Relaxed point defects in Pb2Bi2Te5 (P-3m1)

Each is one defect in a periodic cell, named by the atoms that it adds and removes. Nearby atoms may have rearranged, and its site needn't be the most stable one. Unless it was free, the lattice is the bulk crystal's, which may come from another functional.

One Te vacancy (Bi14Pb14Te34, charge +2), loosely relaxed in r2SCAN+rVV10:
62
Lattice="-8.9514 7.7522 0 -11.1893 -3.8761 0 -2.2379 3.8761 17.9557" pbc="T T T"
Te -13.388 0.013 0.013
Te -8.937 -0.029 0.013
Te -4.492 0.001 0.02
Te -0.022 0.015 0.015
Te -15.668 3.865 0.026
Te -11.198 3.889 0.017
Te -6.725 3.882 0.048
Pb -8.999 2.506 1.799
Pb -4.384 2.6 1.811
Pb -17.976 2.656 1.806
Pb -11.197 -1.291 1.948
Pb -6.708 -1.34 1.926
Pb -13.391 2.609 1.923
Pb -11.257 6.485 1.909
Te -15.675 1.286 3.924
Te -11.192 1.293 3.896
Te -6.697 1.33 3.909
Te -2.241 1.305 3.88
Te -17.9 5.175 3.9
Te -13.427 5.165 3.911
Te -8.944 5.165 3.927
Bi -8.731 0.135 5.711
Bi -8.97 7.502 5.738
Bi -13.677 0.15 5.762
Bi -11.254 3.817 5.914
Bi -15.705 3.965 5.913
Bi -13.352 7.738 5.903
Bi -6.736 3.882 6.01
Te -13.503 2.585 7.583
Te -8.991 2.564 7.587
Te -4.487 2.595 7.597
Te -11.187 6.422 7.576
Te -15.665 6.516 7.564
Te -6.757 6.488 7.594
Te -11.156 1.243 10.397
Te -15.632 1.286 10.413
Te -6.684 1.286 10.402
Te -17.89 5.188 10.384
Te -13.39 5.16 10.401
Te -8.92 5.16 10.405
Te -11.127 9.058 10.386
Bi -13.408 -0.014 12.08
Bi -15.648 3.863 12.064
Bi -11.167 3.869 12.062
Bi -6.696 3.868 12.065
Bi -17.881 7.739 12.08
Bi -13.41 7.749 12.052
Bi -8.93 7.749 12.062
Te -13.43 2.587 14.113
Te -8.955 2.596 14.116
Te -4.483 2.578 14.112
Te -20.133 6.446 14.113
Te -15.654 6.447 14.116
Te -11.181 6.465 14.1
Te -6.708 6.459 14.103
Pb -11.171 1.265 15.973
Pb -17.895 5.151 16.001
Pb -13.387 5.173 15.969
Pb -8.951 5.168 15.989
Pb -4.496 5.178 15.964
Pb -15.665 9.039 15.969
Pb -11.18 9.052 15.996

One Te vacancy (Bi14Pb14Te34, charge -2), relaxed in r2SCAN+rVV10:
62
Lattice="-8.9514 7.7522 0 -11.1893 -3.8761 0 -2.2379 3.8761 17.9557" pbc="T T T"
Te -6.619 3.812 0.01
Pb -11.125 -1.272 1.96
Pb -6.713 -1.285 1.991
Pb -17.947 2.562 1.971
Pb -13.465 2.553 1.961
Pb -4.498 2.559 2
Pb -11.143 6.436 2.009
Pb -8.96 2.623 2.098
Te -15.756 1.309 3.763
Te -11.245 1.275 3.815
Te -6.663 1.273 3.801
Te -17.825 5.168 3.762
Te -13.396 5.155 3.816
Te -8.962 5.175 3.852
Te -1.912 1.25 4.184
Bi -9.157 -0.222 5.841
Bi -15.767 3.758 5.936
Bi -11.225 3.925 5.939
Bi -6.793 3.873 5.942
Bi -13.442 7.647 5.934
Bi -13.54 -0.012 6.036
Bi -11.557 -2.252 6.759
Te -9.026 2.494 7.514
Te -15.819 6.397 7.493
Te -6.769 6.412 7.498
Te -4.577 2.501 7.586
Te -13.448 2.611 7.621
Te -11.274 6.424 7.556
Te -11.143 1.232 10.325
Te -17.908 5.143 10.309
Te -8.89 5.14 10.328
Te -13.409 5.154 10.34
Te -11.102 9.027 10.319
Te -15.607 1.252 10.35
Te -6.679 1.263 10.357
Bi -13.388 -0.039 12.021
Bi -15.618 3.84 12.028
Bi -11.16 3.851 12.003
Bi -6.69 3.857 12.041
Bi -17.884 7.7 12.025
Bi -13.399 7.717 12.034
Bi -8.908 7.729 12.038
Te -4.423 2.544 14.038
Te -13.42 2.586 13.984
Te -8.946 2.557 14.006
Te -20.102 6.415 14.042
Te -11.159 6.418 14.003
Te -6.69 6.449 14.018
Te -15.618 6.453 14.004
Pb -11.175 1.3 16.022
Pb -13.385 5.142 16.004
Pb -8.895 5.139 16.001
Pb -17.858 5.152 16.03
Pb -4.453 5.154 16.008
Pb -15.651 9.026 16.029
Pb -11.177 9.028 16
Te -15.606 3.866 17.903
Te -11.158 3.88 17.887
Te -6.658 3.877 17.863
Te -2.239 3.864 17.869
Te -17.904 7.739 17.871
Te -13.404 7.778 17.947

One Te vacancy (Bi14Pb14Te34, charge -1, atomic moments summing to 0.6 μB), relaxed in r2SCAN+rVV10:
62
Lattice="-8.9514 7.7522 0 -11.1893 -3.8761 0 -2.2379 3.8761 17.9557" pbc="T T T"
Te -11.175 3.871 0.002
Pb -11.186 -1.264 1.9
Pb -4.599 2.587 1.939
Pb -11.19 6.416 1.901
Pb -6.722 -1.261 1.956
Pb -17.846 2.572 2.018
Pb -13.433 2.564 1.974
Pb -8.961 2.65 2.046
Te -2.268 1.331 3.795
Te -13.421 5.172 3.834
Te -15.629 1.263 3.882
Te -11.187 1.279 3.851
Te -6.742 1.292 3.862
Te -17.903 5.191 3.854
Te -8.95 5.246 3.891
Bi -4.537 0.002 5.872
Bi -15.685 3.818 5.881
Bi -11.221 3.871 5.886
Bi -6.755 3.923 5.882
Bi -9.128 8.124 5.889
Bi -13.231 -0.304 5.965
Bi -9.089 -0.099 6.009
Te -13.428 2.494 7.495
Te -8.988 2.572 7.53
Te -4.481 2.587 7.508
Te -15.711 6.448 7.527
Te -11.22 6.513 7.496
Te -6.811 6.543 7.496
Te -11.151 1.248 10.372
Te -15.626 1.284 10.378
Te -6.677 1.288 10.382
Te -17.886 5.173 10.383
Te -13.38 5.155 10.377
Te -8.915 5.173 10.385
Te -11.118 9.05 10.384
Bi -13.41 -0.021 12.072
Bi -15.637 3.849 12.066
Bi -11.161 3.86 12.053
Bi -6.695 3.869 12.063
Bi -17.882 7.734 12.072
Bi -13.407 7.741 12.056
Bi -8.923 7.744 12.093
Te -13.408 2.582 14.077
Te -8.934 2.587 14.085
Te -4.472 2.585 14.076
Te -20.131 6.468 14.086
Te -15.648 6.462 14.079
Te -11.187 6.455 14.083
Te -6.688 6.455 14.082
Pb -13.432 5.137 16.011
Pb -17.901 5.162 16.029
Pb -8.935 5.168 16.01
Pb -4.436 5.163 16.049
Pb -15.655 9.03 16.028
Pb -11.19 9.062 16.015
Pb -11.152 1.31 16.064
Te -15.669 3.882 17.943
Te -11.175 3.906 17.946
Te -6.698 3.888 17.932
Te -22.355 7.751 17.949
Te -17.885 7.754 17.943
Te -8.963 7.773 17.936

One Bi vacancy (Bi13Pb14Te35, charge -3), relaxed in r2SCAN+rVV10:
62
Lattice="-8.9514 7.7522 0 -11.1893 -3.8761 0 -2.2379 3.8761 17.9557" pbc="T T T"
Pb -11.192 -1.299 2.004
Pb -4.435 2.517 2.034
Pb -17.92 2.594 2.005
Pb -13.429 2.58 1.961
Pb -8.911 2.647 2.047
Pb -11.181 6.466 2.013
Pb -6.804 -1.299 2.052
Te -15.671 1.299 3.83
Te -11.192 1.292 3.832
Te -6.716 1.286 3.836
Te -2.235 1.291 3.848
Te -13.418 5.162 3.83
Te -8.941 5.183 3.846
Te -17.937 5.164 3.851
Bi -13.327 -0.054 5.945
Bi -9.045 -0.032 5.942
Bi -15.774 3.807 5.935
Bi -11.205 4.012 5.945
Bi -6.713 3.976 5.941
Bi -13.359 7.702 5.937
Te -11.199 -1.334 7.508
Te -13.457 2.601 7.515
Te -8.973 2.629 7.544
Te -4.459 2.557 7.545
Te -15.721 6.452 7.539
Te -11.164 6.512 7.501
Te -6.787 6.473 7.494
Te -15.621 1.287 10.369
Te -11.16 1.306 10.364
Te -6.679 1.291 10.378
Te -17.873 5.164 10.365
Te -13.399 5.163 10.382
Te -8.919 5.171 10.381
Te -11.148 9.042 10.368
Bi -13.426 0.006 12.051
Bi -15.634 3.883 12.062
Bi -11.163 3.859 12.064
Bi -6.687 3.881 12.065
Bi -17.899 7.749 12.054
Bi -13.402 7.74 12.063
Bi -8.934 7.753 12.07
Te -13.423 2.583 14.053
Te -8.944 2.583 14.051
Te -4.481 2.592 14.05
Te -20.133 6.456 14.054
Te -15.665 6.463 14.05
Te -11.189 6.465 14.061
Te -6.712 6.46 14.06
Pb -11.179 1.299 16.046
Pb -17.904 5.171 16.04
Pb -13.42 5.16 16.044
Pb -4.471 5.161 16.034
Pb -11.166 9.033 16.042
Pb -8.932 5.161 16.056
Pb -15.645 9.042 16.057
Te -13.43 0.001 17.914
Te -15.66 3.879 17.918
Te -11.189 3.863 17.905
Te -6.696 3.874 17.912
Te -17.897 7.75 17.922
Te -13.43 7.753 17.923
Te -8.963 7.766 17.904

One Pb vacancy (Bi14Pb13Te35, charge -2), relaxed in r2SCAN+rVV10:
62
Lattice="-8.9514 7.7522 0 -11.1893 -3.8761 0 -2.2379 3.8761 17.9557" pbc="T T T"
Te -11.193 -3.822 0.006
Te -13.388 -0.019 0.007
Te -9.005 -0.025 0.01
Te -6.715 3.87 0.023
Pb -6.786 -1.298 1.936
Pb -13.4 2.534 1.939
Pb -8.984 2.538 1.94
Pb -17.948 2.638 1.944
Pb -4.425 2.601 1.938
Pb -11.175 6.523 1.943
Te -11.198 1.247 3.845
Te -15.67 1.299 3.843
Te -6.708 1.308 3.834
Te -2.19 1.326 3.843
Te -17.932 5.184 3.849
Te -13.428 5.172 3.825
Te -8.954 5.165 3.84
Bi -4.374 0.047 5.791
Bi -11.239 3.767 5.787
Bi -15.768 3.957 5.808
Bi -13.43 0.028 5.866
Bi -8.947 -0.007 5.854
Bi -6.733 3.884 5.87
Bi -8.999 7.761 5.86
Te -11.207 -1.29 7.54
Te -13.459 2.586 7.528
Te -8.987 2.586 7.53
Te -4.508 2.598 7.537
Te -15.695 6.477 7.518
Te -11.219 6.46 7.526
Te -6.759 6.469 7.533
Te -15.629 1.29 10.401
Te -11.154 1.286 10.399
Te -6.683 1.288 10.395
Te -17.877 5.163 10.402
Te -13.401 5.164 10.397
Te -8.925 5.165 10.41
Te -11.154 9.042 10.402
Bi -13.383 -0.02 12.099
Bi -15.665 3.857 12.088
Bi -11.183 3.892 12.099
Bi -6.69 3.878 12.094
Bi -17.896 7.745 12.086
Bi -13.415 7.745 12.084
Bi -8.936 7.743 12.111
Te -13.434 2.583 14.092
Te -8.949 2.585 14.089
Te -4.475 2.585 14.087
Te -20.147 6.466 14.079
Te -15.662 6.457 14.093
Te -11.194 6.458 14.082
Te -6.711 6.455 14.085
Pb -15.658 9.043 16.018
Pb -11.193 1.3 16.058
Pb -17.82 5.107 16.104
Pb -9.037 5.131 16.108
Pb -13.414 5.157 16.059
Pb -4.466 5.177 16.067
Pb -11.161 9.134 16.116
Te -6.723 3.872 17.952
Te -17.9 7.75 17.952
Te -13.432 7.764 17.953

One interstitial Te atom (Bi14Pb14Te36, charge -2), loosely relaxed in r2SCAN+rVV10:
64
Lattice="-8.9514 7.7522 0 -11.1893 -3.8761 0 -2.2379 3.8761 17.9557" pbc="T T T"
Pb -9.158 2.726 1.707
Pb -13.325 2.407 1.806
Pb -6.673 -1.199 1.904
Pb -17.844 2.63 1.903
Pb -11.203 6.492 1.888
Pb -11.306 -1.378 2.005
Pb -4.492 2.67 1.951
Te -6.99 1.632 3.366
Te -13.194 4.832 3.495
Te -8.92 5.227 3.725
Te -11.081 1.206 3.796
Te -2.359 1.263 3.841
Te -15.616 1.398 3.771
Te -17.849 5.201 3.769
Te -5.48 -0.453 5.355
Bi -11.088 3.856 5.711
Bi -6.635 3.945 5.746
Bi -8.929 7.835 5.746
Bi -13.369 0.047 5.767
Bi -8.562 -0.029 5.941
Bi -15.504 4.26 5.943
Te -6.69 6.506 7.349
Te -11.23 -1.259 7.432
Te -13.349 2.677 7.437
Te -8.834 2.584 7.455
Te -10.879 6.288 7.514
Te -4.427 2.957 7.572
Bi -13.579 7.653 8.024
Te -16.299 6.129 8.24
Te -11.19 1.241 10.33
Te -15.697 1.34 10.389
Te -6.758 1.289 10.447
Te -13.474 5.083 10.426
Te -8.916 5.12 10.409
Te -11.204 8.958 10.403
Te -18.126 4.979 10.569
Bi -13.477 -0.011 12.023
Bi -11.193 3.813 12.042
Bi -6.74 3.881 12.1
Bi -18.007 7.671 12.1
Bi -13.484 7.695 12.134
Bi -15.75 3.799 12.162
Bi -9.077 7.619 12.181
Te -13.448 2.521 14.017
Te -4.488 2.534 14
Te -9.042 2.59 13.993
Te -11.319 6.348 14.112
Te -20.21 6.435 14.052
Te -6.786 6.402 14.118
Te -15.723 6.451 14.074
Pb -15.752 9.1 15.927
Pb -11.192 1.262 16.034
Pb -13.493 5.11 16.009
Pb -4.464 5.089 15.987
Pb -17.939 5.169 16.027
Pb -11.238 9.011 15.981
Pb -9.027 5.141 16.068
Te -13.61 7.82 17.68
Te -15.684 3.722 17.776
Te -11.226 3.824 17.938
Te -6.731 3.901 17.873
Te -17.887 7.766 17.89
Te -8.986 7.779 17.85
Te -11.168 11.594 17.856

One interstitial Te atom (Bi14Pb14Te36, charge -1, atomic moments summing to 0.6 μB), loosely relaxed in r2SCAN+rVV10:
64
Lattice="-8.9514 7.7522 0 -11.1893 -3.8761 0 -2.2379 3.8761 17.9557" pbc="T T T"
Pb -9.081 2.671 1.714
Pb -13.361 2.504 1.826
Pb -6.67 -1.25 1.87
Pb -17.878 2.629 1.891
Pb -4.485 2.644 1.891
Pb -11.209 6.463 1.877
Pb -11.317 -1.366 1.99
Te -6.897 1.538 3.376
Te -13.273 4.937 3.553
Te -8.937 5.186 3.733
Te -11.084 1.238 3.821
Te -2.371 1.249 3.841
Te -15.647 1.386 3.783
Te -17.864 5.203 3.776
Te -5.709 -0.447 5.611
Bi -13.401 0.03 5.735
Bi -11.168 3.869 5.72
Bi -6.693 3.851 5.715
Bi -8.958 7.815 5.704
Bi -15.636 4.012 5.923
Bi -8.837 -0.037 5.979
Te -6.752 6.412 7.348
Te -13.389 2.634 7.447
Te -11.333 -1.303 7.466
Te -8.923 2.589 7.469
Te -10.869 6.314 7.535
Te -4.434 2.984 7.587
Te -16.295 6.055 8.148
Bi -13.428 7.767 8.129
Te -11.178 1.255 10.331
Te -6.733 1.293 10.42
Te -15.666 1.351 10.395
Te -13.428 5.109 10.418
Te -8.883 5.111 10.399
Te -11.185 8.996 10.426
Te -18.019 5.036 10.471
Bi -13.453 0.02 12.043
Bi -11.163 3.822 12.031
Bi -15.698 3.823 12.135
Bi -6.709 3.885 12.096
Bi -9.034 7.635 12.139
Bi -17.971 7.698 12.078
Bi -13.473 7.717 12.148
Te -13.422 2.546 14.019
Te -9.006 2.584 13.998
Te -4.471 2.555 14.026
Te -20.173 6.434 14.031
Te -11.252 6.387 14.074
Te -6.758 6.422 14.081
Te -15.702 6.466 14.064
Pb -15.716 9.084 15.936
Pb -11.185 1.26 16.011
Pb -13.454 5.132 16.005
Pb -9 5.144 16.044
Pb -4.458 5.136 15.993
Pb -17.919 5.164 16.006
Pb -11.214 9.033 15.976
Te -13.553 7.81 17.725
Te -15.651 3.791 17.789
Te -13.409 -0.015 17.863
Te -11.214 3.827 17.904
Te -6.712 3.901 17.873
Te -17.885 7.745 17.88
Te -8.963 7.785 17.851

One interstitial Bi atom (Bi15Pb14Te35, charge +5), loosely relaxed in r2SCAN+rVV10:
64
Lattice="-8.9514 7.7522 0 -11.1893 -3.8761 0 -2.2379 3.8761 17.9557" pbc="T T T"
Te -11.173 -3.86 0.011
Te -13.432 -0.04 0.008
Pb -8.999 2.494 1.759
Pb -4.487 2.552 1.755
Pb -11.227 6.463 1.831
Pb -6.721 -1.407 1.895
Pb -11.151 -1.247 1.921
Pb -13.393 2.612 1.858
Pb -17.937 2.655 1.874
Te -6.744 1.208 3.841
Te -8.963 5.1 3.82
Te -13.419 5.163 3.846
Te -15.583 1.238 3.852
Te -11.201 1.327 3.854
Te -2.194 1.279 3.905
Te -17.93 5.182 3.868
Bi -9.012 7.432 5.598
Bi -4.323 0.067 5.731
Bi -6.675 3.717 5.701
Bi -15.635 3.847 5.709
Bi -8.952 0.316 5.752
Bi -13.587 0.199 5.889
Bi -11.256 3.89 5.879
Te -4.51 2.568 7.502
Te -8.923 2.718 7.523
Te -6.583 6.199 7.474
Te -15.721 6.456 7.488
Te -11.201 6.463 7.497
Te -13.512 2.701 7.551
Bi -18.352 5.239 7.985
Te -11.34 -0.286 8.155
Te -15.587 1.185 10.37
Te -6.709 1.283 10.362
Te -13.397 5.176 10.358
Te -8.901 5.222 10.372
Te -11.187 8.974 10.379
Te -11.188 1.303 10.468
Te -17.821 5.109 10.781
Bi -6.696 3.888 12.03
Bi -11.166 4.133 12.05
Bi -13.484 7.756 12.015
Bi -13.467 -0.15 12.105
Bi -15.391 3.633 12.138
Bi -8.827 0.125 12.212
Bi -9.078 7.707 12.157
Te -15.665 6.398 14.045
Te -6.683 6.431 14.049
Te -13.344 2.502 14.07
Te -4.491 2.545 14.067
Te -8.938 2.623 14.07
Te -20.13 6.419 14.094
Te -11.232 6.424 14.092
Pb -4.488 5.155 15.949
Pb -15.679 8.984 15.932
Pb -11.086 1.223 15.99
Pb -17.89 5.108 15.956
Pb -13.45 5.099 16.015
Pb -8.893 5.202 16.009
Pb -11.182 9.135 16.026
Te -11.18 3.833 17.921
Te -6.72 3.827 17.92
Te -17.894 7.7 17.932
Te -13.415 7.729 17.906
Te -8.956 7.742 17.95

One interstitial Bi atom (Bi15Pb14Te35, charge +3), loosely relaxed in r2SCAN+rVV10:
64
Lattice="-8.9514 7.7522 0 -11.1893 -3.8761 0 -2.2379 3.8761 17.9557" pbc="T T T"
Te -13.433 -0.008 0.013
Te -20.108 3.874 0.005
Te -11.21 3.885 0.002
Pb -11.202 -1.291 1.891
Pb -6.667 -1.316 1.855
Pb -17.9 2.574 1.901
Pb -9.013 2.556 1.859
Pb -4.503 2.629 1.862
Pb -11.191 6.484 1.88
Pb -13.42 2.59 1.957
Te -15.686 1.296 3.842
Te -11.187 1.264 3.844
Te -6.72 1.282 3.813
Te -2.287 1.33 3.788
Te -8.961 5.13 3.779
Te -17.859 5.193 3.779
Te -13.397 5.19 3.839
Bi -8.963 7.762 5.45
Bi -8.883 0.005 5.822
Bi -13.569 0.054 5.804
Bi -4.556 0.088 5.813
Bi -11.17 3.747 5.806
Bi -6.754 3.789 5.79
Bi -15.575 3.986 5.792
Te -6.709 6.463 7.345
Te -11.236 -1.252 7.383
Te -11.23 6.445 7.369
Te -13.458 2.597 7.514
Te -8.97 2.555 7.536
Te -4.535 2.602 7.546
Te -15.671 6.488 7.549
Bi -8.945 7.748 8.98
Te -15.604 1.269 10.406
Te -11.177 1.318 10.418
Te -6.681 1.277 10.437
Te -13.416 5.139 10.401
Te -8.906 5.122 10.57
Te -17.857 5.183 10.581
Te -11.191 9.041 10.601
Bi -8.975 0.127 12.145
Bi -15.582 3.784 12.138
Bi -6.572 3.819 12.147
Bi -11.258 3.866 12.131
Bi -13.389 0.077 12.161
Bi -13.513 7.644 12.157
Bi -8.944 7.743 12.506
Te -13.417 2.586 14.134
Te -8.952 2.607 14.107
Te -4.458 2.579 14.113
Te -15.692 6.433 14.11
Te -11.232 6.433 14.169
Te -6.664 6.422 14.164
Te -20.131 6.493 14.176
Pb -15.674 9.035 15.997
Pb -11.125 1.321 16.099
Pb -17.9 5.14 16.068
Pb -4.449 5.124 16.09
Pb -13.474 5.185 16.093
Pb -8.939 5.163 16.063
Pb -11.194 9.048 16.052
Te -6.704 3.884 17.939
Te -17.884 7.739 17.949
Te -8.985 7.752 17.945
Te -11.19 3.876 17.953

One interstitial Bi atom (Bi15Pb14Te35, charge +2, atomic moments summing to 0.7 μB), loosely relaxed in r2SCAN+rVV10:
64
Lattice="-8.9514 7.7522 0 -11.1893 -3.8761 0 -2.2379 3.8761 17.9557" pbc="T T T"
Te -13.429 -0.005 0
Te -11.189 3.88 0.002
Te -8.951 7.745 0.001
Pb -11.203 -1.293 1.892
Pb -6.683 -1.313 1.87
Pb -17.92 2.588 1.911
Pb -13.418 2.594 1.932
Pb -8.991 2.581 1.862
Pb -4.491 2.629 1.88
Pb -11.195 6.482 1.902
Te -15.688 1.328 3.81
Te -11.182 1.29 3.816
Te -6.703 1.3 3.793
Te -2.267 1.321 3.805
Te -17.883 5.198 3.806
Te -13.406 5.188 3.837
Te -8.967 5.154 3.808
Bi -8.962 7.796 5.572
Bi -13.55 0.088 5.792
Bi -8.899 0.055 5.815
Bi -4.555 0.086 5.814
Bi -11.174 3.775 5.81
Bi -6.729 3.818 5.784
Bi -15.584 3.987 5.802
Te -11.239 -1.18 7.356
Te -11.288 6.419 7.414
Te -6.664 6.435 7.371
Te -13.456 2.598 7.513
Te -8.954 2.589 7.53
Te -4.52 2.614 7.529
Te -15.685 6.509 7.54
Bi -8.945 7.756 9.002
Te -15.626 1.267 10.422
Te -11.189 1.274 10.419
Te -6.688 1.275 10.439
Te -13.399 5.118 10.41
Te -17.772 5.222 10.535
Te -8.901 5.031 10.6
Te -11.261 9.084 10.576
Bi -8.968 0.099 12.146
Bi -15.577 3.787 12.142
Bi -11.241 3.809 12.138
Bi -13.509 7.641 12.149
Bi -13.417 0.057 12.168
Bi -6.589 3.781 12.162
Bi -8.942 7.705 12.359
Te -4.449 2.543 14.146
Te -8.957 2.582 14.138
Te -15.685 6.435 14.117
Te -11.207 6.427 14.137
Te -6.69 6.429 14.14
Te -20.13 6.465 14.142
Te -13.433 2.573 14.163
Pb -17.897 5.141 16.041
Pb -15.672 9.031 16.024
Pb -11.175 9.034 16.038
Pb -11.145 1.289 16.091
Pb -4.466 5.128 16.067
Pb -13.456 5.185 16.078
Pb -8.941 5.167 16.058
Te -8.953 7.757 17.948
Te -11.19 3.874 17.953
Te -6.71 3.881 17.953
Te -17.903 7.74 17.953

One interstitial Pb atom (Bi14Pb15Te35, charge +4), relaxed in r2SCAN+rVV10:
64
Lattice="-8.9514 7.7522 0 -11.1893 -3.8761 0 -2.2379 3.8761 17.9557" pbc="T T T"
Te -11.194 -3.851 0.013
Te -13.458 -0.029 0.022
Te -8.928 0.013 0.01
Te -4.469 0.008 0.008
Te -15.641 3.833 0.016
Te -11.18 3.864 0.01
Te -6.742 3.93 0.019
Pb -6.716 -1.375 1.846
Pb -4.537 2.588 1.802
Pb -11.136 -1.232 1.857
Pb -17.994 2.648 1.879
Pb -13.415 2.589 1.864
Pb -8.977 2.562 1.863
Pb -11.182 6.448 1.864
Te -15.719 1.31 3.836
Te -2.221 1.336 3.818
Te -17.901 5.189 3.838
Te -6.717 1.214 3.853
Te -11.205 1.309 3.86
Te -13.407 5.162 3.855
Te -8.955 5.161 3.856
Bi -9.052 0.078 5.722
Bi -4.244 0.073 5.69
Bi -13.66 0.169 5.713
Bi -6.774 3.602 5.716
Bi -15.586 3.896 5.7
Bi -9.01 7.671 5.669
Bi -11.209 3.882 5.885
Te -11.353 -1.252 7.42
Te -6.75 6.34 7.373
Te -15.637 6.511 7.433
Te -13.481 2.614 7.512
Te -8.983 2.553 7.522
Te -4.513 2.568 7.473
Te -11.183 6.489 7.502
Pb -17.971 5.145 8.434
Te -15.583 1.274 10.393
Te -11.17 1.337 10.406
Te -6.707 1.325 10.415
Te -13.38 5.144 10.412
Te -8.933 5.2 10.416
Te -11.171 8.989 10.431
Te -17.795 5.19 11.216
Bi -13.381 -0.078 12.075
Bi -11.156 3.903 12.066
Bi -6.663 3.932 12.056
Bi -13.482 7.74 12.081
Bi -8.974 0.356 12.218
Bi -15.317 3.654 12.238
Bi -9.17 7.622 12.258
Te -4.478 2.592 14.068
Te -15.662 6.446 14.116
Te -6.691 6.438 14.121
Te -20.149 6.477 14.136
Te -13.298 2.507 14.186
Te -8.916 2.708 14.172
Te -11.273 6.435 14.172
Pb -17.896 5.136 15.976
Pb -13.505 5.148 16.035
Pb -4.492 5.144 15.988
Pb -15.625 9.02 15.973
Pb -11.205 9.103 15.977
Pb -11.064 1.251 16.054
Pb -8.924 5.276 16.067

One interstitial Pb atom (Bi14Pb15Te35, charge +2), loosely relaxed in r2SCAN+rVV10:
64
Lattice="-8.9514 7.7522 0 -11.1893 -3.8761 0 -2.2379 3.8761 17.9557" pbc="T T T"
Te -13.433 -0.008 0.011
Te -20.123 3.871 0.002
Te -11.201 3.884 0.002
Pb -11.204 -1.295 1.894
Pb -6.675 -1.31 1.859
Pb -17.905 2.578 1.901
Pb -13.423 2.591 1.934
Pb -8.998 2.562 1.862
Pb -4.5 2.619 1.866
Pb -11.194 6.476 1.888
Te -15.682 1.301 3.813
Te -11.19 1.268 3.816
Te -6.724 1.284 3.781
Te -2.276 1.319 3.792
Te -8.962 5.138 3.784
Te -17.866 5.19 3.783
Te -13.402 5.183 3.818
Bi -8.961 7.76 5.496
Bi -8.906 0.03 5.809
Bi -13.539 0.052 5.798
Bi -4.562 0.055 5.802
Bi -11.188 3.773 5.799
Bi -6.725 3.8 5.781
Bi -15.593 3.95 5.792
Te -6.666 6.429 7.338
Te -11.233 -1.202 7.364
Te -11.276 6.424 7.352
Te -13.456 2.593 7.516
Te -8.969 2.577 7.523
Te -4.524 2.589 7.534
Te -15.692 6.48 7.533
Pb -8.945 7.751 8.98
Te -15.62 1.284 10.42
Te -11.174 1.292 10.425
Te -6.681 1.282 10.436
Te -13.392 5.149 10.409
Te -8.908 5.074 10.588
Te -17.809 5.208 10.6
Te -11.236 9.073 10.612
Bi -15.572 3.82 12.148
Bi -11.234 3.84 12.142
Bi -13.418 0.069 12.171
Bi -8.954 0.103 12.153
Bi -6.603 3.822 12.156
Bi -13.498 7.676 12.159
Bi -8.944 7.744 12.458
Te -8.949 2.604 14.137
Te -4.46 2.572 14.14
Te -15.689 6.44 14.134
Te -13.414 2.585 14.169
Te -11.224 6.435 14.163
Te -6.677 6.433 14.158
Te -20.13 6.482 14.169
Pb -15.67 9.034 16.022
Pb -11.14 1.313 16.094
Pb -17.898 5.148 16.061
Pb -4.451 5.133 16.086
Pb -13.468 5.181 16.088
Pb -8.938 5.165 16.06
Pb -11.19 9.045 16.051
Te -6.705 3.884 17.941
Te -8.971 7.754 17.947
Te -11.191 3.876 17.953
Te -17.892 7.737 17.952

One interstitial Pb atom (Bi14Pb15Te35, charge +3, atomic moments summing to 0.6 μB), relaxed in r2SCAN+rVV10:
64
Lattice="-8.9514 7.7522 0 -11.1893 -3.8761 0 -2.2379 3.8761 17.9557" pbc="T T T"
Te -11.19 -3.854 0.001
Te -13.451 -0.022 0.011
Te -8.933 0.008 0.012
Te -4.479 0.007 -0.001
Te -15.638 3.836 0.005
Te -11.186 3.87 0.004
Te -6.737 3.929 0.01
Pb -4.521 2.583 1.818
Pb -6.712 -1.371 1.857
Pb -11.146 -1.246 1.867
Pb -17.981 2.638 1.885
Pb -13.418 2.587 1.878
Pb -8.969 2.569 1.868
Pb -11.188 6.459 1.868
Te -6.718 1.22 3.815
Te -15.718 1.312 3.813
Te -11.205 1.314 3.847
Te -2.222 1.339 3.803
Te -17.902 5.187 3.837
Te -13.408 5.166 3.844
Te -8.97 5.161 3.84
Bi -9.033 0.078 5.73
Bi -4.279 0.072 5.712
Bi -13.635 0.15 5.726
Bi -6.767 3.631 5.709
Bi -15.602 3.883 5.709
Bi -9.007 7.681 5.685
Bi -11.21 3.883 5.873
Te -11.392 -1.219 7.384
Te -6.749 6.286 7.355
Te -15.58 6.544 7.398
Te -13.48 2.611 7.507
Te -8.984 2.563 7.516
Te -4.522 2.58 7.474
Te -11.188 6.487 7.503
Pb -17.961 5.153 8.421
Te -15.588 1.284 10.401
Te -11.151 1.312 10.41
Te -6.711 1.316 10.418
Te -13.389 5.141 10.415
Te -8.931 5.197 10.415
Te -11.169 8.998 10.427
Te -17.812 5.185 11.236
Bi -13.381 -0.067 12.078
Bi -11.153 3.888 12.066
Bi -6.666 3.924 12.059
Bi -13.473 7.74 12.081
Bi -8.96 0.324 12.242
Bi -15.346 3.677 12.248
Bi -9.162 7.63 12.26
Te -4.476 2.59 14.065
Te -6.7 6.427 14.131
Te -20.16 6.477 14.142
Te -15.647 6.461 14.135
Te -13.302 2.508 14.179
Te -8.92 2.711 14.17
Te -11.277 6.426 14.165
Pb -17.895 5.142 15.974
Pb -4.488 5.144 15.996
Pb -15.621 9.025 15.99
Pb -11.206 9.09 15.991
Pb -11.08 1.256 16.068
Pb -13.49 5.143 16.051
Pb -8.93 5.263 16.075
